Relaxed structures from a DFT study of CH3C(C)(CH3)NH2 adsorbed on Ni(111)

They can include metastable forms and reference structures, such as a clean host or a free molecule. Learned potentials proposed many of the starting structures, and made any amorphous part.

A slab (C4H8NNi64, net moment 37.7 μB), relaxed in rev-vdW-DF2 with the first 32 atoms held:
77
Lattice="9.8909 0 0 -4.9455 8.5658 0 0 0 22.5" pbc="T T F"
Ni 0 0 6
Ni 2.473 0 6
Ni 4.946 0 6
Ni 7.418 0 6
Ni -1.236 2.141 6
Ni 1.236 2.141 6
Ni 3.709 2.141 6
Ni 6.182 2.141 6
Ni -2.473 4.283 6
Ni 0 4.283 6
Ni 2.473 4.283 6
Ni 4.946 4.283 6
Ni -3.709 6.424 6
Ni -1.236 6.424 6
Ni 1.236 6.424 6
Ni 3.709 6.424 6
Ni 0 1.428 8.019
Ni 2.473 1.428 8.019
Ni 4.946 1.428 8.019
Ni 7.418 1.428 8.019
Ni -1.236 3.569 8.019
Ni 1.236 3.569 8.019
Ni 3.709 3.569 8.019
Ni 6.182 3.569 8.019
Ni -2.473 5.71 8.019
Ni 0 5.71 8.019
Ni 2.473 5.71 8.019
Ni 4.946 5.71 8.019
Ni -3.709 7.852 8.019
Ni -1.236 7.852 8.019
Ni 1.236 7.852 8.019
Ni 3.709 7.852 8.019
Ni 3.712 0.697 10.006
Ni 6.185 0.713 10.026
Ni 8.667 0.715 10.037
Ni 2.478 2.853 9.996
Ni 4.958 2.866 10.047
Ni 7.434 2.853 10.034
Ni -1.241 4.99 10.028
Ni 1.226 4.999 10.005
Ni 3.731 4.991 10.047
Ni -2.475 7.13 10.029
Ni 0 7.132 10.026
Ni 2.479 7.131 10.027
Ni 4.957 7.144 10.033
Ni 1.249 0.731 10.06
Ni 0.024 2.849 10.06
Ni 6.166 4.981 10.081
Ni 0.023 0.019 12.046
Ni 7.435 0.003 12.033
Ni -1.202 2.142 12.047
Ni 3.751 2.089 11.995
Ni 6.223 2.12 12.015
Ni -2.462 4.274 12.038
Ni -0.019 4.304 12.025
Ni 2.453 4.34 11.993
Ni -3.706 6.427 12.037
Ni -1.232 6.42 12.03
Ni 1.238 6.437 12.021
Ni 3.719 6.458 12.015
Ni -2.457 8.529 12.026
Ni 0.02 8.553 12.021
Ni 1.296 2.167 12.223
Ni 4.943 4.274 12.249
C 2.682 2.975 13.19
N 4.567 4.04 14.255
C 3.261 3.311 14.557
H 5.361 3.527 14.653
H 4.559 4.975 14.677
H 4.282 1.405 14.82
H 2.175 5.185 14.788
C 2.329 4.244 15.338
C 3.56 2.039 15.357
H 2.636 1.457 15.484
H 1.347 3.766 15.461
H 2.746 4.459 16.335
H 3.958 2.294 16.353

A slab (C4H8NNi64, net moment 37.8 μB), relaxed in rev-vdW-DF2 with the first 32 atoms held:
77
Lattice="9.8909 0 0 -4.9455 8.5658 0 0 0 22.5" pbc="T T F"
Ni 0 0 6
Ni 2.473 0 6
Ni 4.946 0 6
Ni 7.418 0 6
Ni -1.236 2.141 6
Ni 1.236 2.141 6
Ni 3.709 2.141 6
Ni 6.182 2.141 6
Ni -2.473 4.283 6
Ni 0 4.283 6
Ni 2.473 4.283 6
Ni 4.946 4.283 6
Ni -3.709 6.424 6
Ni -1.236 6.424 6
Ni 1.236 6.424 6
Ni 3.709 6.424 6
Ni 0 1.428 8.019
Ni 2.473 1.428 8.019
Ni 4.946 1.428 8.019
Ni 7.418 1.428 8.019
Ni -1.236 3.569 8.019
Ni 1.236 3.569 8.019
Ni 3.709 3.569 8.019
Ni 6.182 3.569 8.019
Ni -2.473 5.71 8.019
Ni 0 5.71 8.019
Ni 2.473 5.71 8.019
Ni 4.946 5.71 8.019
Ni -3.709 7.852 8.019
Ni -1.236 7.852 8.019
Ni 1.236 7.852 8.019
Ni 3.709 7.852 8.019
Ni 1.251 0.706 10.028
Ni 6.173 0.715 10.025
Ni 8.67 0.713 10.007
Ni 0.01 2.849 10.026
Ni 2.487 2.846 10.028
Ni 7.422 2.85 10.03
Ni 4.943 2.86 10.033
Ni -1.23 4.996 10.03
Ni 1.245 4.984 10.007
Ni 6.182 4.996 10.034
Ni -2.478 7.138 10.033
Ni -0.005 7.145 10.025
Ni 2.482 7.133 10.025
Ni 3.73 0.702 10.066
Ni 3.709 5.018 10.069
Ni 4.927 7.127 10.069
Ni 0.016 0.021 12.009
Ni 7.437 0.065 12.005
Ni 1.248 2.135 12.033
Ni 3.723 2.127 12.042
Ni -1.224 2.151 12.019
Ni 6.177 2.182 12.028
Ni -2.473 4.283 12.034
Ni -0.002 4.267 12.02
Ni 2.463 4.258 12.009
Ni 4.944 4.286 12.036
Ni -1.274 6.408 12.028
Ni 1.189 6.376 12.005
Ni 6.179 6.424 12.036
Ni -2.453 8.561 12.042
Ni 3.692 6.434 12.245
Ni 0.048 8.538 12.228
C 1.436 7.737 13.203
N 3.317 6.647 14.252
C 2.024 7.398 14.563
H 3.287 5.704 14.655
H 4.12 7.135 14.663
H 8.028 0.72 14.808
H 0.906 5.545 14.814
C 7.299 0.102 15.355
C 1.085 6.485 15.358
H 6.387 0.702 15.485
H 0.113 6.981 15.49
H 2.755 8.411 16.349
H 1.508 6.265 16.352

A slab (C4H8NNi64, net moment 37.7 μB), relaxed in rev-vdW-DF2 with the first 32 atoms held:
77
Lattice="9.8909 0 0 -4.9455 8.5658 0 0 0 22.5" pbc="T T F"
Ni 0 0 6
Ni 2.473 0 6
Ni 4.946 0 6
Ni 7.418 0 6
Ni -1.236 2.141 6
Ni 1.236 2.141 6
Ni 3.709 2.141 6
Ni 6.182 2.141 6
Ni -2.473 4.283 6
Ni 0 4.283 6
Ni 2.473 4.283 6
Ni 4.946 4.283 6
Ni -3.709 6.424 6
Ni -1.236 6.424 6
Ni 1.236 6.424 6
Ni 3.709 6.424 6
Ni 0 1.428 8.019
Ni 2.473 1.428 8.019
Ni 4.946 1.428 8.019
Ni 7.418 1.428 8.019
Ni -1.236 3.569 8.019
Ni 1.236 3.569 8.019
Ni 3.709 3.569 8.019
Ni 6.182 3.569 8.019
Ni -2.473 5.71 8.019
Ni 0 5.71 8.019
Ni 2.473 5.71 8.019
Ni 4.946 5.71 8.019
Ni -3.709 7.852 8.019
Ni -1.236 7.852 8.019
Ni 1.236 7.852 8.019
Ni 3.709 7.852 8.019
Ni 1.239 0.717 10.04
Ni 3.712 0.712 10.033
Ni 6.189 0.713 10.033
Ni 8.662 0.714 10.034
Ni 0.005 2.853 10.009
Ni 2.471 2.851 10.04
Ni 4.949 2.852 10.034
Ni 7.426 2.854 10.035
Ni -1.232 4.991 10.035
Ni 1.24 4.99 10.034
Ni 3.713 4.993 10.03
Ni 6.188 4.993 10.031
Ni -2.468 7.136 10.034
Ni 0.004 7.132 10.033
Ni 2.478 7.135 10.034
Ni 4.951 7.137 10.03
Ni 3.715 2.135 12.035
Ni 6.184 2.136 12.034
Ni 2.503 4.294 12.025
Ni 4.952 4.278 12.033
Ni 7.402 4.292 12.03
Ni -3.702 6.421 12.033
Ni -1.231 6.425 12.033
Ni 1.242 6.424 12.032
Ni 3.715 6.421 12.032
Ni 4.951 8.534 12.025
Ni -2.464 8.564 12.036
Ni 0.006 8.563 12.034
Ni 2.476 8.561 12.032
Ni 1.244 2.137 12.113
Ni 8.648 2.128 12.087
Ni 0.008 4.295 12.086
C -0.018 2.866 13.261
C -0.092 2.912 14.779
H 7.747 3.192 14.827
H -1.284 4.605 14.824
H 0.71 0.904 15.049
H 8.823 0.967 14.957
H 2.06 3.118 15.049
H 1.19 4.67 14.953
N -1.298 3.646 15.191
C -0.176 1.486 15.342
C 1.137 3.64 15.34
H -0.236 1.534 16.439
H 1.065 3.675 16.437

A slab (C4H8NNi64, net moment 37.7 μB), relaxed in rev-vdW-DF2 with the first 32 atoms held:
77
Lattice="9.8909 0 0 -4.9455 8.5658 0 0 0 22.5" pbc="T T F"
Ni 0 0 6
Ni 2.473 0 6
Ni 4.946 0 6
Ni 7.418 0 6
Ni -1.236 2.141 6
Ni 1.236 2.141 6
Ni 3.709 2.141 6
Ni 6.182 2.141 6
Ni -2.473 4.283 6
Ni 0 4.283 6
Ni 2.473 4.283 6
Ni 4.946 4.283 6
Ni -3.709 6.424 6
Ni -1.236 6.424 6
Ni 1.236 6.424 6
Ni 3.709 6.424 6
Ni 0 1.428 8.019
Ni 2.473 1.428 8.019
Ni 4.946 1.428 8.019
Ni 7.418 1.428 8.019
Ni -1.236 3.569 8.019
Ni 1.236 3.569 8.019
Ni 3.709 3.569 8.019
Ni 6.182 3.569 8.019
Ni -2.473 5.71 8.019
Ni 0 5.71 8.019
Ni 2.473 5.71 8.019
Ni 4.946 5.71 8.019
Ni -3.709 7.852 8.019
Ni -1.236 7.852 8.019
Ni 1.236 7.852 8.019
Ni 3.709 7.852 8.019
Ni 1.239 0.712 10.033
Ni 3.717 0.713 10.033
Ni 6.19 0.714 10.034
Ni 8.658 0.717 10.039
Ni -0.001 2.851 10.039
Ni 2.477 2.852 10.034
Ni 4.954 2.854 10.035
Ni 7.423 2.853 10.009
Ni -1.232 4.99 10.034
Ni 1.24 4.993 10.03
Ni 3.716 4.993 10.031
Ni 6.187 4.991 10.035
Ni -2.468 7.132 10.033
Ni 0.005 7.135 10.034
Ni 2.478 7.137 10.03
Ni 4.951 7.136 10.034
Ni 1.243 2.135 12.035
Ni 3.713 2.136 12.033
Ni 0.031 4.293 12.025
Ni 2.48 4.279 12.032
Ni 4.93 4.292 12.03
Ni -3.703 6.424 12.034
Ni -1.23 6.424 12.032
Ni 1.243 6.421 12.031
Ni 3.717 6.421 12.032
Ni 2.479 8.535 12.025
Ni -4.936 8.564 12.034
Ni -2.466 8.563 12.034
Ni 0.004 8.562 12.033
Ni -1.226 2.137 12.11
Ni 6.178 2.129 12.089
Ni -2.464 4.295 12.088
C 7.406 2.865 13.261
C 7.338 2.903 14.78
H 5.269 3.004 14.839
H 6.003 4.486 14.838
H 6.54 0.878 14.957
H 8.317 0.975 15.044
H -0.427 3.302 15.036
H -1.435 4.769 14.959
N 6.075 3.528 15.2
C 7.383 1.474 15.34
C -1.391 3.736 15.338
H 7.321 1.516 16.438
H -1.456 3.756 16.435
